Relaxed structures: C2/m TaTe2(20-1) on P42/mnm SnO2(100)

3 cells of TaTe2(20-1) on 7 of SnO2(100), with [112] along [02-1]; the film is strained by +3.6% and −3.5% in the plane and +0.5% along its normal. The learned potential PET-MAD placed the film on the substrate, for up to three pairs of terminations. DFT then relaxed up to 6 Å on each side of the interface, with the rest of the substrate held and the rest of the film rigid, and the same atoms of each slab alone.

The interface (112 O, 56 Sn, 18 Ta and 36 Te atoms), relaxed in r2SCAN+rVV10:
222
Lattice="3.2048 9.5039 0 -9.6145 4.7519 0 0 0 46.08" pbc="T T F"
O -3.206 1.725 7.069
O -0.001 1.725 7.069
O -6.411 6.477 7.069
O -3.206 6.477 7.069
O -0.001 6.477 7.069
O -6.411 11.229 7.069
O -3.206 11.229 7.069
Sn -1.604 2.321 8.103
Sn -8.013 7.073 8.103
Sn -4.808 7.073 8.103
Sn -1.603 7.073 8.103
Sn 1.601 7.073 8.103
Sn -4.808 11.825 8.103
Sn -1.603 11.825 8.103
O -6.41 3.425 8.962
O -3.205 3.425 8.962
O 0 3.425 8.962
O -6.41 8.177 8.962
O -3.205 8.177 8.962
O 0 8.177 8.962
O -6.41 12.929 8.962
O -1.604 0.973 9.62
O -8.013 5.725 9.62
O -4.809 5.725 9.62
O -1.604 5.725 9.62
O 1.601 5.725 9.62
O -4.809 10.477 9.62
O -1.604 10.477 9.62
Sn -0.001 0.005 10.505
Sn -6.411 4.757 10.505
Sn -3.206 4.757 10.505
Sn -0.001 4.757 10.505
Sn -6.411 9.509 10.505
Sn -3.206 9.509 10.505
Sn -0.001 9.509 10.505
O -4.809 3.822 11.413
O -1.604 3.822 11.413
O -8.013 8.574 11.413
O -4.809 8.574 11.413
O -1.604 8.574 11.413
O 1.601 8.574 11.413
O -4.809 13.326 11.413
O 0 1.451 11.964
O -6.41 6.203 11.964
O -3.205 6.203 11.964
O 0 6.203 11.964
O -6.41 10.955 11.964
O -3.205 10.955 11.964
O 0 10.955 11.964
Sn -4.807 2.376 12.877
Sn -1.602 2.376 12.877
Sn -8.012 7.128 12.877
Sn -4.807 7.128 12.877
Sn -1.602 7.128 12.877
Sn 1.602 7.128 12.877
Sn -4.807 11.88 12.877
O -6.41 3.3 13.8
O -3.205 3.3 13.8
O 0 3.3 13.8
O -6.41 8.052 13.8
O -3.205 8.052 13.8
O 0 8.052 13.8
O -6.41 12.803 13.8
O -1.602 0.923 14.329
O -8.012 5.676 14.329
O -4.807 5.676 14.329
O -1.602 5.675 14.329
O 1.602 5.676 14.329
O -4.807 10.427 14.329
O -1.602 10.427 14.329
Sn 0 0 15.253
Sn -6.41 4.752 15.253
Sn -3.205 4.752 15.253
Sn 0 4.752 15.253
Sn -6.41 9.504 15.253
Sn -3.205 9.504 15.253
Sn 0 9.504 15.253
O -4.807 3.828 16.176
O -1.602 3.828 16.176
O -8.012 8.58 16.176
O -4.807 8.58 16.176
O -1.602 8.58 16.176
O 1.602 8.58 16.176
O -4.807 13.332 16.176
O 0 1.452 16.705
O -6.41 6.204 16.705
O -3.205 6.204 16.705
O 0 6.204 16.705
O -6.41 10.956 16.705
O -3.205 10.956 16.705
O 0 10.956 16.705
Sn -4.807 2.376 17.629
Sn -1.602 2.376 17.629
Sn -8.012 7.128 17.629
Sn -4.807 7.128 17.629
Sn -1.602 7.128 17.629
Sn 1.602 7.128 17.629
Sn -4.807 11.88 17.629
O -6.41 3.3 18.552
O -3.205 3.3 18.552
O 0 3.3 18.552
O -6.41 8.052 18.552
O -3.205 8.052 18.552
O 0 8.052 18.552
O -6.41 12.803 18.552
O -1.602 0.923 19.081
O -8.012 5.676 19.081
O -4.807 5.676 19.081
O -1.602 5.675 19.081
O 1.602 5.676 19.081
O -4.807 10.427 19.081
O -1.602 10.427 19.081
Sn 0 0 20.005
Sn -6.41 4.752 20.005
Sn -3.205 4.752 20.005
Sn 0 4.752 20.005
Sn -6.41 9.504 20.005
Sn -3.205 9.504 20.005
Sn 0 9.504 20.005
O -4.806 3.824 20.919
O -1.602 3.824 20.923
O -8.013 8.579 20.922
O -4.809 8.577 20.916
O -1.605 8.576 20.915
O 1.604 8.573 20.911
O -4.806 13.327 20.917
O 0 1.433 21.487
O -6.414 6.186 21.481
O -3.208 6.184 21.479
O -0.003 6.181 21.477
O -6.405 10.932 21.48
O -3.202 10.932 21.484
O 0.003 10.933 21.487
Sn -4.804 2.378 22.375
Sn -1.6 2.385 22.383
Sn -8.013 7.14 22.379
Sn -4.812 7.138 22.37
Sn -1.607 7.133 22.369
Sn 1.604 7.127 22.365
Sn -4.804 11.883 22.375
O -3.214 8.113 23.248
O 0.001 8.113 23.222
O -6.409 12.865 23.236
O -6.402 3.355 23.25
O -3.205 3.362 23.259
O 0.002 3.359 23.273
O -6.412 8.112 23.264
O -1.602 1.065 23.944
O -8 5.83 23.945
O -4.806 5.812 23.919
O -1.596 5.817 23.927
O 1.602 5.813 23.928
O -4.815 10.564 23.934
O -1.612 10.58 23.953
Sn -0.009 9.442 24.731
Sn -6.402 4.695 24.757
Sn -3.196 4.719 24.759
Sn 0.005 4.705 24.789
Sn -3.222 9.443 24.777
Sn -6.414 9.454 24.78
Sn -6.398 14.203 24.755
O -1.605 8.732 25.728
O 1.6 8.777 25.737
O -8.003 4.002 25.752
O -4.794 4.094 25.81
O -1.606 4.072 25.804
O -8.008 8.839 25.833
O -4.823 8.808 25.822
Te -0.107 1.363 28.146
Te -3.221 2.875 28.202
Te -6.47 11.985 28.192
Te -0.008 8.838 28.276
Te -3.17 10.437 28.253
Te -6.532 4.402 28.461
Te -0.027 5.099 28.709
Te -3.207 6.647 28.686
Te -6.447 8.225 28.735
Ta -5.196 10.526 30.117
Ta -2.102 1.165 30.215
Ta -5.078 2.633 30.205
Ta 0.752 2.873 30.217
Ta -8.892 4.431 30.165
Ta -2.366 4.425 30.241
Ta 1.225 7.362 30.174
Ta -1.935 8.915 30.182
Ta -5.539 6.059 30.265
Te -1.099 6.702 31.649
Te -4.303 8.341 31.648
Te -7.522 9.867 31.619
Te -4.214 12.178 31.934
Te -7.579 6.12 32.119
Te -1.125 2.977 32.2
Te -4.302 4.55 32.175
Te 2.115 8.906 32.186
Te -1.001 10.474 32.167
Te 0.106 5.06 34.975
Te -3.098 6.644 34.975
Te -6.303 8.228 34.975
Te 0.041 8.578 35.034
Te -3.164 10.162 35.034
Te -6.369 11.746 35.034
Te 0.112 1.3 35.513
Te -3.093 2.884 35.513
Te -6.298 4.468 35.513
Ta -1.846 5.187 36.903
Ta -5.05 6.771 36.903
Ta -8.255 8.355 36.903
Ta 1.168 6.869 36.95
Ta -2.037 8.452 36.95
Ta -5.242 10.036 36.95
Ta 0.985 10.156 36.992
Ta -2.22 11.74 36.992
Ta -5.425 13.324 36.992
Te -0.976 2.956 38.408
Te -4.181 4.54 38.408
Te -7.385 6.124 38.408
Te -0.908 6.739 38.878
Te -4.113 8.323 38.878
Te 2.237 8.698 38.918
Te -7.318 9.907 38.878
Te -0.968 10.282 38.918
Te -4.173 11.866 38.918

The strained slab of C2/m TaTe2(20-1) alone (18 Ta and 36 Te atoms), relaxed in r2SCAN+rVV10:
54
Lattice="3.2048 9.5039 0 -9.6145 4.7519 0 0 0 24" pbc="T T F"
Te -0.212 1.439 6.641
Te -3.304 2.999 6.637
Te -0.093 8.921 6.643
Te -3.26 10.506 6.703
Te -6.548 12.087 6.658
Te -6.617 4.489 6.881
Te -0.124 5.178 7.166
Te -3.294 6.749 7.199
Te -6.542 8.315 7.184
Ta -8.973 4.511 8.64
Ta 1.114 7.464 8.612
Ta -1.974 9.011 8.631
Ta -5.282 10.601 8.582
Ta -2.269 1.233 8.654
Ta -5.154 2.702 8.655
Ta 0.667 2.967 8.688
Ta -2.46 4.51 8.709
Ta -5.642 6.145 8.711
Te -1.188 6.798 10.109
Te -4.376 8.428 10.1
Te -7.621 9.977 10.08
Te -4.29 12.262 10.387
Te -1.229 3.043 10.648
Te -4.404 4.633 10.627
Te -7.666 6.212 10.578
Te 2.017 8.995 10.628
Te -1.1 10.562 10.644
Te 0.013 5.126 13.433
Te -3.192 6.71 13.433
Te -6.397 8.294 13.433
Te -0.053 8.645 13.492
Te -3.258 10.229 13.492
Te -6.463 11.813 13.492
Te 0.018 1.366 13.971
Te -3.187 2.95 13.971
Te -6.392 4.534 13.971
Ta -1.939 5.254 15.361
Ta -5.144 6.838 15.361
Ta 1.074 6.935 15.408
Ta -8.349 8.422 15.361
Ta -2.131 8.519 15.408
Ta -5.336 10.103 15.408
Ta 0.891 10.222 15.45
Ta -2.314 11.806 15.45
Ta -5.519 13.39 15.45
Te -1.069 3.022 16.866
Te -4.274 4.606 16.866
Te -7.479 6.19 16.866
Te -1.002 6.806 17.336
Te -4.206 8.389 17.336
Te -7.411 9.973 17.336
Te 2.143 8.764 17.376
Te -1.062 10.348 17.376
Te -4.267 11.932 17.376
